Relaxed structures from a DFT study of the ligand transfer F* + SiCl4 → Cl* + SiFCl3, which hands Cl to a top Si atom (originally bonded to 3 O and 1 F) on amorphous SiO2 with 4.1 F per nm²

They can include metastable forms and reference structures, such as a clean host or a free molecule. Learned potentials proposed many of the starting structures, and made any amorphous part.

A slab (Cl4F6H6O54Si30), relaxed in r2SCAN+rVV10 with the first 43 atoms held:
100
Lattice="12.0481 0 0 -0.1842 12.0409 0 0 0 27.5" pbc="T T F"
H 6.495 8.504 6
H 1.397 2.37 6.221
H 5.891 4.253 6.189
H 11.44 11.547 6.235
O 0.269 11.591 6.618
O 0.771 2.226 6.933
O 8.161 3.645 7.092
H 10.633 4.226 7.212
Si 6.606 3.958 7.436
Si 6.571 8.685 7.449
Si 0.771 0.764 7.654
O 7.192 10.182 7.743
H 2.94 4.14 7.884
Si 9.444 3.98 8.027
O 5.941 2.668 8.148
O 7.549 7.546 8.092
O 5.076 8.57 8.086
O 2.237 0.405 8.21
O 6.488 5.182 8.481
O 9.145 0.083 8.704
O 11.695 0.874 8.784
O 9.067 5.368 8.81
O 3.884 10.753 8.875
O 9.703 2.679 8.951
Si 7.654 6.183 8.968
Si 7.948 10.878 9
Si 3.326 0.06 9.347
Si 10.2 1.178 9.301
Si 2.994 4.342 9.335
Si 4.285 9.267 9.312
Si 5.335 2.545 9.649
O 8.806 9.659 9.647
O 4.435 1.199 9.654
O 2.707 5.875 9.705
O 2.968 8.441 9.835
O 4.384 3.811 9.963
O 1.833 3.47 10.075
O 6.863 11.426 10.101
O 7.36 6.45 10.524
O 5.329 9.28 10.562
Si 2.962 7.071 10.73
O 2.308 11.819 10.685
O 6.532 2.605 10.753
O 10.3 1.102 10.919
Si 9.246 9.624 11.223
O 11.589 3.337 11.378
O 4.438 6.919 11.382
Si 1.154 3.3 11.525
O 8.937 3.233 11.638
O 9.225 8.067 11.608
O 10.69 10.259 11.571
Si 7.022 11.507 11.711
O 1.736 7.095 11.786
Si 10.342 2.443 11.85
Si 7.986 7.063 11.884
Si 5.258 8.247 11.856
Si 7.549 2.476 11.972
O 7.841 0.888 12.123
O 1.645 1.896 12.146
O 8.102 10.373 12.107
Si 2.121 0.349 12.163
O 1.544 4.555 12.468
O 6.696 7.852 12.483
O 5.62 11.334 12.482
O 11.459 6.137 12.743
O 0.698 11.513 12.735
Si 1.036 6.051 12.818
O 8.699 6.003 12.876
O 4.333 8.852 13.026
Si 11.354 10.737 12.985
O 3.447 0.285 13.094
O 10.469 2.076 13.412
O 7.018 2.944 13.425
Si 10.12 6.103 13.666
Si 4.683 11.862 13.712
O 10.252 11.582 13.822
O 11.654 9.413 13.869
O 1.549 6.425 14.296
Si 9.971 0.949 14.457
O 5.697 0.96 14.492
F 10.177 4.798 14.546
O 10.125 7.391 14.638
Si 4.18 9.119 14.606
Si 6.994 1.9 14.678
O 8.388 1.065 14.786
Cl 3.766 3.736 14.775
O 4.405 10.697 14.8
Si 11.087 8.589 15.136
O 2.731 8.661 15.121
F 5.276 8.321 15.4
Si 1.742 7.451 15.517
F 10.735 1.156 15.811
F 6.813 2.716 16
Cl 0.705 3.708 16.027
O 0.307 8.032 15.963
F 10.241 9.512 16.077
Cl 2.576 1.021 16.251
Si 2.598 3.049 16.285
F 2.361 6.664 16.724
Cl 3.34 3.68 18.047

A slab (Cl4F6H6O54Si30), relaxed in r2SCAN+rVV10 with the first 43 atoms held:
100
Lattice="12.0481 0 0 -0.1842 12.0409 0 0 0 27.5" pbc="T T F"
H 6.495 8.504 6
H 1.397 2.37 6.221
H 5.891 4.253 6.189
H 11.44 11.547 6.235
O 0.269 11.591 6.618
O 0.771 2.226 6.933
O 8.161 3.645 7.092
H 10.633 4.226 7.212
Si 6.606 3.958 7.436
Si 6.571 8.685 7.449
Si 0.771 0.764 7.654
O 7.192 10.182 7.743
H 2.94 4.14 7.884
Si 9.444 3.98 8.027
O 5.941 2.668 8.148
O 7.549 7.546 8.092
O 5.076 8.57 8.086
O 2.237 0.405 8.21
O 6.488 5.182 8.481
O 9.145 0.083 8.704
O 11.695 0.874 8.784
O 9.067 5.368 8.81
O 3.884 10.753 8.875
O 9.703 2.679 8.951
Si 7.654 6.183 8.968
Si 7.948 10.878 9
Si 3.326 0.06 9.347
Si 10.2 1.178 9.301
Si 2.994 4.342 9.335
Si 4.285 9.267 9.312
Si 5.335 2.545 9.649
O 8.806 9.659 9.647
O 4.435 1.199 9.654
O 2.707 5.875 9.705
O 2.968 8.441 9.835
O 4.384 3.811 9.963
O 1.833 3.47 10.075
O 6.863 11.426 10.101
O 7.36 6.45 10.524
O 5.329 9.28 10.562
Si 2.962 7.071 10.73
O 2.308 11.819 10.685
O 6.532 2.605 10.753
O 10.304 1.108 10.918
Si 9.237 9.626 11.226
O 11.584 3.351 11.377
O 4.44 6.921 11.379
Si 1.15 3.3 11.521
O 8.934 3.239 11.63
O 9.225 8.069 11.609
O 10.675 10.271 11.581
Si 7.017 11.512 11.711
Si 10.339 2.452 11.846
O 1.752 7.085 11.807
Si 7.99 7.059 11.885
Si 5.262 8.245 11.855
Si 7.55 2.478 11.97
O 7.844 0.89 12.121
O 1.626 1.886 12.125
O 8.088 10.371 12.11
Si 2.11 0.344 12.16
O 1.558 4.54 12.476
O 6.699 7.845 12.485
O 5.61 11.354 12.48
O 0.692 11.507 12.736
Si 1.051 6.036 12.835
O 11.475 6.136 12.754
O 8.71 5.996 12.868
O 4.345 8.861 13.023
Si 11.342 10.742 12.996
O 3.43 0.295 13.103
O 10.458 2.086 13.407
O 7.017 2.949 13.42
Si 10.128 6.093 13.666
Si 4.672 11.875 13.711
O 10.253 11.596 13.842
O 11.636 9.414 13.874
O 1.56 6.382 14.325
O 5.674 0.984 14.49
Si 9.961 0.967 14.46
F 10.186 4.784 14.538
O 10.121 7.38 14.64
Si 4.169 9.129 14.6
Si 6.983 1.91 14.677
O 8.375 1.072 14.787
O 4.393 10.709 14.797
Si 11.079 8.58 15.139
O 2.711 8.663 15.084
Cl 1.873 2.465 15.244
F 5.253 8.335 15.413
Si 1.744 7.447 15.519
F 10.72 1.205 15.813
F 6.801 2.736 15.992
O 0.303 8.021 15.955
F 10.235 9.495 16.089
F 2.382 6.709 16.743
Si 1.531 2.92 17.194
Cl 0.026 4.268 17.292
Cl 3.217 3.696 17.983
Cl 1.022 1.244 18.198

A slab (Cl4F6H6O54Si30), relaxed in r2SCAN+rVV10 with the first 43 atoms held:
100
Lattice="12.0481 0 0 -0.1842 12.0409 0 0 0 27.5" pbc="T T F"
H 6.495 8.504 6
H 1.397 2.37 6.221
H 5.891 4.253 6.189
H 11.44 11.547 6.235
O 0.269 11.591 6.618
O 0.771 2.226 6.933
O 8.161 3.645 7.092
H 10.633 4.226 7.212
Si 6.606 3.958 7.436
Si 6.571 8.685 7.449
Si 0.771 0.764 7.654
O 7.192 10.182 7.743
H 2.94 4.14 7.884
Si 9.444 3.98 8.027
O 5.941 2.668 8.148
O 7.549 7.546 8.092
O 5.076 8.57 8.086
O 2.237 0.405 8.21
O 6.488 5.182 8.481
O 9.145 0.083 8.704
O 11.695 0.874 8.784
O 9.067 5.368 8.81
O 3.884 10.753 8.875
O 9.703 2.679 8.951
Si 7.654 6.183 8.968
Si 7.948 10.878 9
Si 3.326 0.06 9.347
Si 10.2 1.178 9.301
Si 2.994 4.342 9.335
Si 4.285 9.267 9.312
Si 5.335 2.545 9.649
O 8.806 9.659 9.647
O 4.435 1.199 9.654
O 2.707 5.875 9.705
O 2.968 8.441 9.835
O 4.384 3.811 9.963
O 1.833 3.47 10.075
O 6.863 11.426 10.101
O 7.36 6.45 10.524
O 5.329 9.28 10.562
Si 2.962 7.071 10.73
O 2.308 11.819 10.685
O 6.532 2.605 10.753
O 10.304 1.109 10.918
Si 9.241 9.625 11.223
O 11.581 3.356 11.377
O 4.442 6.917 11.373
Si 1.147 3.305 11.521
O 8.932 3.237 11.634
O 9.228 8.068 11.608
O 10.681 10.273 11.559
Si 7.015 11.505 11.712
Si 10.339 2.452 11.847
O 1.752 7.088 11.805
Si 7.992 7.06 11.887
Si 5.261 8.241 11.854
Si 7.549 2.474 11.97
O 7.839 0.885 12.118
O 1.616 1.892 12.132
O 8.093 10.369 12.108
Si 2.113 0.355 12.156
O 1.558 4.542 12.48
O 6.7 7.847 12.481
O 5.61 11.339 12.485
O 11.477 6.135 12.75
O 0.701 11.507 12.73
Si 1.053 6.041 12.834
O 8.715 6.009 12.884
O 4.333 8.843 13.025
Si 11.353 10.736 12.973
O 3.437 0.325 13.093
O 10.462 2.078 13.406
O 7.02 2.934 13.426
Si 10.138 6.097 13.675
Si 4.664 11.87 13.706
O 11.653 9.403 13.837
O 10.263 11.582 13.824
O 1.564 6.388 14.321
Si 9.972 0.947 14.451
O 5.681 0.963 14.495
F 10.199 4.785 14.541
Si 4.246 9.113 14.611
Si 6.997 1.88 14.671
O 10.165 7.376 14.661
O 8.385 1.039 14.773
O 4.336 10.71 14.783
Si 11.123 8.591 15.126
O 2.891 8.516 15.225
F 5.494 8.472 15.318
Cl 4.856 5.33 15.404
Si 1.78 7.396 15.557
F 10.733 1.178 15.802
O 0.37 8.08 15.934
F 6.838 2.689 16
F 10.28 9.515 16.068
F 2.234 6.567 16.805
Cl 7.752 5.736 16.909
Si 5.758 5.582 17.215
Cl 5.096 7.253 18.138
Cl 5.323 4.007 18.398
